Relaxed structures: P63/mmc LaSeF(10-12) on P-4m2 Si3Ge(210) [diamond structure (310)]

2 cells of LaSeF(10-12) on 2 of Si3Ge(210), with [1-210] along [1-20]; the film is strained by +2.8% and +0.3% in the plane and −1.2% along its normal. The learned potential PET-MAD placed the film on the substrate, for up to three pairs of terminations. DFT then relaxed up to 6 Å on each side of the interface, with the rest of the substrate held and the rest of the film rigid, and the same atoms of each slab alone.

The interface (28 F, 26 Ge, 12 H, 28 La, 28 Se and 78 Si atoms), relaxed in r2SCAN+rVV10:
200
Lattice="0 8.6493 0 -10.9919 0 0 0 0 56" pbc="T T F"
H -8.513 3.709 6.948
H -3.017 3.709 6.948
H -6.966 5.462 7.38
H -1.47 5.462 7.38
H -10.45 6.645 7.835
H -4.954 6.645 7.835
H -9.943 2.549 7.918
H -4.447 2.549 7.918
H -6.067 0.759 8.029
H -0.571 0.759 8.029
Si -7.999 4.6 8.018
Si -2.503 4.6 8.018
H -7.453 8.232 8.72
H -1.957 8.232 8.72
Ge -10.886 1.829 8.872
Ge -5.39 1.829 8.872
Si -9.601 6.06 8.914
Si -4.105 6.06 8.914
Si -6.899 3.449 9.746
Si -1.403 3.449 9.746
Si -8.303 7.753 9.841
Si -2.807 7.753 9.841
Si -9.597 0.883 10.634
Si -4.101 0.883 10.634
Ge -5.496 5.164 10.626
Ge 0 5.164 10.626
Si -8.243 2.6 11.486
Si -2.747 2.6 11.486
Si -6.894 6.901 11.508
Si -1.398 6.901 11.508
Ge -5.507 0.002 12.355
Ge -0.011 0.002 12.355
Si -9.581 4.33 12.36
Si -4.085 4.33 12.36
Si -6.907 1.734 13.221
Si -1.411 1.734 13.221
Si -8.24 6.053 13.234
Si -2.744 6.053 13.234
Ge -5.496 3.46 14.088
Ge 0 3.46 14.088
Si -9.591 7.784 14.088
Si -4.095 7.784 14.088
Si -8.244 0.865 14.953
Si -2.748 0.865 14.953
Si -6.897 5.19 14.953
Si -1.401 5.19 14.953
Si -9.591 2.595 15.818
Si -4.095 2.595 15.818
Ge -5.496 6.919 15.818
Ge 0 6.919 15.818
Si -6.897 0 16.683
Si -1.401 0 16.683
Si -8.244 4.325 16.683
Si -2.748 4.325 16.683
Ge -5.496 1.73 17.548
Ge 0 1.73 17.548
Si -9.591 6.054 17.548
Si -4.095 6.054 17.548
Si -6.897 3.46 18.413
Si -1.401 3.46 18.413
Si -8.244 7.784 18.413
Si -2.748 7.784 18.413
Si -9.591 0.865 19.278
Si -4.095 0.865 19.278
Ge -5.496 5.19 19.278
Ge 0 5.19 19.278
Si -8.244 2.595 20.143
Si -2.748 2.595 20.143
Si -6.897 6.919 20.143
Si -1.401 6.919 20.143
Ge -5.496 0 21.008
Ge 0 0 21.008
Si -9.591 4.325 21.008
Si -4.095 4.325 21.008
Si -6.897 1.73 21.873
Si -1.401 1.73 21.873
Si -8.244 6.054 21.873
Si -2.748 6.054 21.873
Ge -5.496 3.46 22.738
Ge 0 3.46 22.738
Si -9.591 7.784 22.738
Si -4.095 7.784 22.738
Si -8.244 0.865 23.602
Si -2.748 0.865 23.602
Si -6.897 5.19 23.602
Si -1.401 5.19 23.602
Si -9.591 2.595 24.467
Si -4.095 2.595 24.467
Ge -5.496 6.919 24.467
Ge 0 6.919 24.467
Si -1.377 0.005 25.309
Si -2.799 4.363 25.3
Si -6.892 0.004 25.354
Si -8.213 4.309 25.381
Ge -10.964 1.71 26.186
Si -9.561 6.054 26.218
Si -4.157 6.09 26.214
Ge -5.498 1.759 26.252
Si -1.386 3.483 26.925
Si -2.726 7.785 27.012
Si -8.205 7.771 27.099
Si -6.876 3.487 27.207
Si -9.671 0.737 27.947
Si -3.917 0.947 27.941
Ge -0.059 5.196 27.88
Ge -5.484 5.31 28.089
Si -8.404 2.542 28.818
Si -2.612 2.801 28.8
Si -1.628 6.772 28.812
Ge -5.795 0.14 29.097
Si -7.117 6.84 29.059
Si -3.425 4.997 29.381
Si -10.071 4.007 29.705
Ge -0.018 8.498 29.812
Si -0.783 2.189 30.163
Si -6.549 2.011 30.304
F -3.812 5.016 31.04
F -3.978 0.51 31.721
La -9.285 6.903 31.894
Se -7.015 0.514 32.238
La -9.135 2.751 32.186
Se -1.443 2.643 32.401
Se -6.836 4.935 32.386
Se -1.409 6.964 32.507
La -4.585 2.623 32.677
F -10.03 0.546 32.754
La -4.394 7.124 32.787
F -10.019 4.859 32.906
F -6.138 2.681 34.514
F -6.091 7.146 34.522
La -0.644 0.5 34.56
La -0.689 4.921 34.621
Se -3.8 4.873 34.919
Se -3.795 0.574 34.992
Se -9.247 7.073 35.034
Se -9.287 2.713 35.124
F -1.482 2.721 35.444
La -6.899 4.926 35.438
La -6.91 0.573 35.509
F -1.439 7.052 35.584
F -8.524 0.568 37.266
La -3.05 2.732 37.293
F -8.524 4.893 37.266
La -3.05 7.056 37.293
Se -0.693 0.57 37.728
Se -6.191 2.736 37.729
Se -0.693 4.895 37.728
Se -6.191 7.06 37.729
F -3.854 0.569 38.185
La -9.326 2.731 38.162
F -3.854 4.894 38.185
La -9.326 7.056 38.162
La -5.476 0.569 39.982
F -10.951 2.731 39.956
La -5.476 4.894 39.982
F -10.951 7.055 39.956
Se -8.617 0.573 40.418
Se -3.12 2.733 40.417
Se -8.617 4.898 40.418
Se -3.12 7.057 40.417
La -0.76 0.569 40.852
F -6.28 2.732 40.875
La -0.76 4.894 40.852
F -6.28 7.056 40.875
F -2.385 0.568 42.645
F -2.385 4.893 42.645
La -7.903 2.732 42.672
La -7.903 7.056 42.672
Se -5.546 0.57 43.107
Se -0.051 2.736 43.108
Se -5.546 4.895 43.107
Se -0.051 7.06 43.108
La -3.187 2.731 43.541
La -3.187 7.056 43.541
F -8.707 0.569 43.565
F -8.707 4.894 43.565
F -4.763 2.73 45.288
F -4.763 7.054 45.288
La -10.354 0.573 45.409
La -10.354 4.897 45.409
Se -7.948 2.73 45.742
Se -7.948 7.055 45.742
Se -2.42 0.57 45.816
Se -2.42 4.894 45.816
La -5.435 0.568 46.314
La -5.435 4.893 46.314
F -0.14 2.734 46.356
F -0.14 7.059 46.356
F -7.124 0.57 48.142
La -1.876 2.728 48.139
F -7.124 4.895 48.142
La -1.876 7.053 48.139
Se -4.908 2.73 48.398
Se -4.908 7.054 48.398
Se -10.173 0.572 48.603
La -8.03 2.735 48.568
Se -10.173 4.897 48.603
La -8.03 7.059 48.568
F -2.251 0.562 49.033
F -2.251 4.887 49.033

The strained slab of P63/mmc LaSeF(10-12) alone (28 F, 28 La and 28 Se atoms), relaxed in r2SCAN+rVV10:
84
Lattice="0 8.6493 0 -10.9919 0 0 0 0 30.24" pbc="T T F"
F -4.033 0.699 6.482
F -4.032 5.023 6.483
Se -7.083 0.701 6.95
La -9.243 2.862 6.954
Se -7.083 5.025 6.95
La -9.242 7.187 6.954
Se -1.37 2.862 7.133
Se -1.369 7.187 7.133
F -10.146 0.7 7.352
La -4.411 2.862 7.414
F -10.146 5.025 7.352
La -4.41 7.187 7.414
La -0.798 0.7 9.233
F -6.134 2.863 9.188
La -0.798 5.025 9.233
F -6.134 7.187 9.188
Se -3.845 0.7 9.716
Se -3.845 5.025 9.716
Se -9.32 2.862 9.788
Se -9.32 7.187 9.788
La -6.912 0.7 10.146
La -6.912 5.025 10.146
F -1.509 2.863 10.237
F -1.509 7.187 10.237
F -8.556 0.699 11.969
La -3.082 2.862 11.995
F -8.556 5.024 11.969
La -3.082 7.187 11.995
Se -0.725 0.701 12.43
Se -6.223 2.866 12.431
Se -0.725 5.026 12.43
Se -6.223 7.191 12.431
F -3.886 0.7 12.888
La -9.358 2.862 12.865
F -3.886 5.025 12.888
La -9.358 7.187 12.865
La -5.508 0.7 14.685
F -10.983 2.861 14.658
La -5.508 5.025 14.685
F -10.983 7.186 14.658
Se -8.649 0.704 15.121
Se -3.152 2.863 15.119
Se -8.649 5.029 15.121
Se -3.152 7.188 15.119
La -0.792 0.7 15.554
F -6.312 2.862 15.577
La -0.792 5.024 15.554
F -6.312 7.187 15.577
F -2.417 0.699 17.348
F -2.417 5.024 17.348
La -7.935 2.862 17.374
La -7.935 7.187 17.374
Se -5.578 0.701 17.809
Se -0.083 2.866 17.81
Se -5.578 5.026 17.809
Se -0.083 7.191 17.81
La -3.219 2.862 18.244
La -3.219 7.187 18.244
F -8.739 0.7 18.267
F -8.739 5.025 18.267
F -4.795 2.86 19.99
F -4.795 7.185 19.99
La -10.386 0.703 20.111
La -10.386 5.028 20.111
Se -7.98 2.861 20.444
Se -7.98 7.186 20.444
Se -2.452 0.7 20.518
Se -2.452 5.025 20.518
La -5.467 0.699 21.016
La -5.467 5.023 21.016
F -0.172 2.865 21.058
F -0.172 7.189 21.058
F -7.156 0.701 22.845
La -1.908 2.859 22.841
F -7.156 5.025 22.845
La -1.908 7.184 22.841
Se -4.94 2.86 23.1
Se -4.94 7.185 23.1
Se -10.205 0.703 23.305
La -8.062 2.865 23.27
Se -10.205 5.027 23.305
La -8.062 7.19 23.27
F -2.283 0.693 23.736
F -2.283 5.018 23.736
